Relaxed structures: TaMnPd6

In TaMnPd6, every Ta atom was replaced by Al, V, Zr or Nb. Each began in the structure of TaMnPd6, and the atoms and the lattice relaxed within its symmetry.

TaMnPd6 (P4/mmm), spin-polarized, relaxed in r2SCAN (our DFT code):
{"group": "P4/mmm", "cell": {"a": 5.556, "c": 3.896}, "sites": [["Mn", "1c", 0.5, 0.5, 0], ["Pd", "2f", 0, 0.5, 0], ["Pd", "4k", 0.2463, 0.2463, 0.5], ["Ta", "1a", 0, 0, 0]]}

TaMnPd6 (P4/mmm), spin-polarized, relaxed in OFR2 (VASP):
{"group": "P4/mmm", "cell": {"a": 5.516, "c": 3.877}, "sites": [["Mn", "1c", 0.5, 0.5, 0], ["Pd", "2f", 0, 0.5, 0], ["Pd", "4k", 0.2473, 0.2473, 0.5], ["Ta", "1a", 0, 0, 0]]}

TaMnPd6 (P4/mmm), spin-polarized, relaxed in HSE06 (our DFT code):
{"group": "P4/mmm", "cell": {"a": 5.574, "c": 3.89}, "sites": [["Mn", "1c", 0.5, 0.5, 0], ["Pd", "2f", 0, 0.5, 0], ["Pd", "4k", 0.2445, 0.2445, 0.5], ["Ta", "1a", 0, 0, 0]]}

AlMnPd6 (P4/mmm), spin-polarized, relaxed in r2SCAN (our DFT code):
{"group": "P4/mmm", "cell": {"a": 5.511, "c": 3.864}, "sites": [["Al", "1a", 0, 0, 0], ["Mn", "1c", 0.5, 0.5, 0], ["Pd", "2f", 0, 0.5, 0], ["Pd", "4k", 0.247, 0.247, 0.5]]}

AlMnPd6 (P4/mmm), spin-polarized, relaxed in OFR2 (VASP):
{"group": "P4/mmm", "cell": {"a": 5.462, "c": 3.846}, "sites": [["Al", "1a", 0, 0, 0], ["Mn", "1c", 0.5, 0.5, 0], ["Pd", "2f", 0, 0.5, 0], ["Pd", "4k", 0.2484, 0.2484, 0.5]]}

AlMnPd6 (P4/mmm), spin-polarized, relaxed in HSE06 (our DFT code) (doubtful):
{"group": "P4/mmm", "cell": {"a": 5.544, "c": 3.856}, "sites": [["Al", "1a", 0, 0, 0], ["Mn", "1c", 0.5, 0.5, 0], ["Pd", "2f", 0, 0.5, 0], ["Pd", "4k", 0.2452, 0.2452, 0.5]]}

VMnPd6 (P4/mmm), spin-polarized, relaxed in r2SCAN (our DFT code):
{"group": "P4/mmm", "cell": {"a": 5.509, "c": 3.854}, "sites": [["Mn", "1c", 0.5, 0.5, 0], ["Pd", "2f", 0, 0.5, 0], ["Pd", "4k", 0.2451, 0.2451, 0.5], ["V", "1a", 0, 0, 0]]}

VMnPd6 (P4/mmm), spin-polarized, relaxed in OFR2 (VASP):
{"group": "P4/mmm", "cell": {"a": 5.458, "c": 3.828}, "sites": [["Mn", "1c", 0.5, 0.5, 0], ["Pd", "2f", 0, 0.5, 0], ["Pd", "4k", 0.2452, 0.2452, 0.5], ["V", "1a", 0, 0, 0]]}

VMnPd6 (P4/mmm), spin-polarized, relaxed in HSE06 (our DFT code) (doubtful):
{"group": "P4/mmm", "cell": {"a": 5.537, "c": 3.903}, "sites": [["Mn", "1c", 0.5, 0.5, 0], ["Pd", "2f", 0, 0.5, 0], ["Pd", "4k", 0.2465, 0.2465, 0.5], ["V", "1a", 0, 0, 0]]}

ZrMnPd6 (P4/mmm), spin-polarized, relaxed in r2SCAN (our DFT code):
{"group": "P4/mmm", "cell": {"a": 5.595, "c": 3.951}, "sites": [["Mn", "1c", 0.5, 0.5, 0], ["Pd", "2f", 0, 0.5, 0], ["Pd", "4k", 0.2522, 0.2522, 0.5], ["Zr", "1a", 0, 0, 0]]}

ZrMnPd6 (P4/mmm), spin-polarized, relaxed in OFR2 (VASP):
{"group": "P4/mmm", "cell": {"a": 5.552, "c": 3.927}, "sites": [["Mn", "1c", 0.5, 0.5, 0], ["Pd", "2f", 0, 0.5, 0], ["Pd", "4k", 0.253, 0.253, 0.5], ["Zr", "1a", 0, 0, 0]]}

ZrMnPd6 (P4/mmm), spin-polarized, relaxed in HSE06 (our DFT code):
{"group": "P4/mmm", "cell": {"a": 5.615, "c": 3.952}, "sites": [["Mn", "1c", 0.5, 0.5, 0], ["Pd", "2f", 0, 0.5, 0], ["Pd", "4k", 0.2504, 0.2504, 0.5], ["Zr", "1a", 0, 0, 0]]}

NbMnPd6 (P4/mmm), spin-polarized, relaxed in r2SCAN (our DFT code):
{"group": "P4/mmm", "cell": {"a": 5.559, "c": 3.901}, "sites": [["Mn", "1c", 0.5, 0.5, 0], ["Nb", "1a", 0, 0, 0], ["Pd", "2f", 0, 0.5, 0], ["Pd", "4k", 0.2469, 0.2469, 0.5]]}

NbMnPd6 (P4/mmm), spin-polarized, relaxed in OFR2 (VASP):
{"group": "P4/mmm", "cell": {"a": 5.517, "c": 3.879}, "sites": [["Mn", "1c", 0.5, 0.5, 0], ["Nb", "1a", 0, 0, 0], ["Pd", "2f", 0, 0.5, 0], ["Pd", "4k", 0.2477, 0.2477, 0.5]]}

NbMnPd6 (P4/mmm), spin-polarized, relaxed in HSE06 (our DFT code):
{"group": "P4/mmm", "cell": {"a": 5.575, "c": 3.89}, "sites": [["Mn", "1c", 0.5, 0.5, 0], ["Nb", "1a", 0, 0, 0], ["Pd", "2f", 0, 0.5, 0], ["Pd", "4k", 0.2449, 0.2449, 0.5]]}

ZrMnPd6 (P4/mmm), held on the lattice of TaMnPd6, spin-polarized, relaxed in PBEsol (our DFT code):
{"group": "P4/mmm", "cell": {"a": 5.503, "c": 3.872}, "sites": [["Mn", "1c", 0.5, 0.5, 0], ["Pd", "2f", 0, 0.5, 0], ["Pd", "4k", 0.2536, 0.2536, 0.5], ["Zr", "1a", 0, 0, 0]]}

ZrMnPd6 (P4/mmm), held on the lattice of TaMnPd6, spin-polarized, relaxed in r2SCAN (our DFT code):
{"group": "P4/mmm", "cell": {"a": 5.556, "c": 3.896}, "sites": [["Mn", "1c", 0.5, 0.5, 0], ["Pd", "2f", 0, 0.5, 0], ["Pd", "4k", 0.2527, 0.2527, 0.5], ["Zr", "1a", 0, 0, 0]]}

ZrMnPd6 (P4/mmm), held on the lattice of TaMnPd6, spin-polarized, relaxed in OFR2 (VASP):
{"group": "P4/mmm", "cell": {"a": 5.516, "c": 3.877}, "sites": [["Mn", "1c", 0.5, 0.5, 0], ["Pd", "2f", 0, 0.5, 0], ["Pd", "4k", 0.2534, 0.2534, 0.5], ["Zr", "1a", 0, 0, 0]]}

ZrMnPd6 (P4/mmm), held on the lattice of TaMnPd6, spin-polarized, relaxed in HSE06 (our DFT code):
{"group": "P4/mmm", "cell": {"a": 5.575, "c": 3.889}, "sites": [["Mn", "1c", 0.5, 0.5, 0], ["Pd", "2f", 0, 0.5, 0], ["Pd", "4k", 0.2511, 0.2511, 0.5], ["Zr", "1a", 0, 0, 0]]}
